Relaxed point defects in Ni2GaBO5 (Pbam)

Each is one defect in a periodic cell, named by the atoms that it adds and removes. Nearby atoms may have rearranged, and its site needn't be the most stable one. Unless it was free, the lattice is the bulk crystal's, which may come from another functional.

One O vacancy (B12Ga12Ni24O59), relaxed in r2SCAN+U:
107
Lattice="0 0 9.1628 9.1274 0 3.0543 18.2549 12.1176 3.0543" pbc="T T T"
O 3.391 1.725 1.527
O 5.866 3.212 1.531
O 1.357 0.443 1.569
Ni 9.122 0.004 3.056
O 5.495 1.039 3.055
O 8.205 1.818 3.056
Ga 4.553 2.673 3.053
Ga 9.107 3.407 3.053
O 10.083 5.025 3.059
O 14.629 7.871 3.061
O 1.356 0.442 4.538
O 16.93 9.294 4.506
Ni 4.544 0.005 4.58
Ni 6.929 1.425 4.58
B 11.133 1.646 4.597
O 3.388 1.728 4.581
O 10.418 2.833 4.583
O 5.863 3.216 4.579
O 7.973 4.322 4.573
B 15.715 4.403 4.592
Ni 11.504 4.643 4.583
O 15.082 5.598 4.599
Ni 18.273 6.096 4.593
O 12.361 6.52 4.579
Ni 15.919 7.499 4.595
B 11.702 7.704 4.622
B 16.225 10.471 4.551
Ni 20.428 10.672 4.605
Ni 22.808 12.116 4.584
Ni 9.11 0.016 6.107
O 5.498 1.045 6.106
O 8.2 1.819 6.106
Ga 4.545 2.671 6.109
Ga 9.108 3.403 6.105
O 12.771 4.244 6.111
O 10.076 5.015 6.106
Ni 13.706 6.068 6.112
O 17.405 7.232 6.109
O 14.629 7.894 6.11
Ga 18.407 8.956 6.108
Ga 22.839 9.439 6.11
O 21.819 11.053 6.105
Ni 4.547 0.009 7.635
O 1.365 0.475 7.637
Ni 6.93 1.423 7.635
B 11.131 1.646 7.619
O 3.398 1.747 7.636
O 10.414 2.832 7.632
O 5.86 3.207 7.635
O 7.97 4.307 7.634
B 15.712 4.407 7.628
Ni 11.497 4.643 7.634
O 15.077 5.602 7.625
Ni 18.271 6.097 7.625
O 12.319 6.537 7.633
Ni 15.917 7.503 7.624
B 11.672 7.729 7.634
O 21.531 8.91 7.637
O 23.959 10.403 7.619
Ni 20.426 10.673 7.611
O 19.459 7.771 7.749
O 16.929 9.295 7.712
B 16.226 10.473 7.661
O 26.012 11.662 7.652
O 19.18 10.314 9.143
O 21.853 11.082 9.149
Ni 9.121 0.003 9.162
O 5.502 1.04 9.165
O 8.203 1.817 9.163
Ga 4.548 2.667 9.163
Ga 9.108 3.401 9.168
O 12.771 4.248 9.157
O 10.075 5.016 9.161
Ni 13.705 6.063 9.154
O 17.308 7.095 9.169
O 14.62 7.88 9.155
Ga 18.277 8.718 9.159
Ga 22.834 9.462 9.163
Ni 6.934 1.419 10.691
B 11.137 1.669 10.691
O 10.422 2.857 10.692
O 7.977 4.319 10.7
B 15.709 4.396 10.687
Ni 11.506 4.65 10.69
O 15.069 5.587 10.684
Ni 18.257 6.062 10.689
O 12.365 6.519 10.696
Ni 15.89 7.478 10.689
B 11.704 7.702 10.651
O 19.413 7.816 10.69
O 21.52 8.92 10.688
O 16.966 9.272 10.691
O 23.96 10.405 10.693
B 16.243 10.453 10.695
Ni 20.441 10.706 10.69
O 26.014 11.663 10.672
O 12.774 4.242 12.221
Ni 13.713 6.059 12.223
O 17.31 7.093 12.211
Ga 18.279 8.716 12.222
Ga 22.836 9.455 12.216
O 19.18 10.313 12.237
O 21.858 11.078 12.235
O 19.461 7.77 13.631
O 21.532 8.909 13.745
O 26.011 11.651 13.744
O 23.977 10.378 13.758
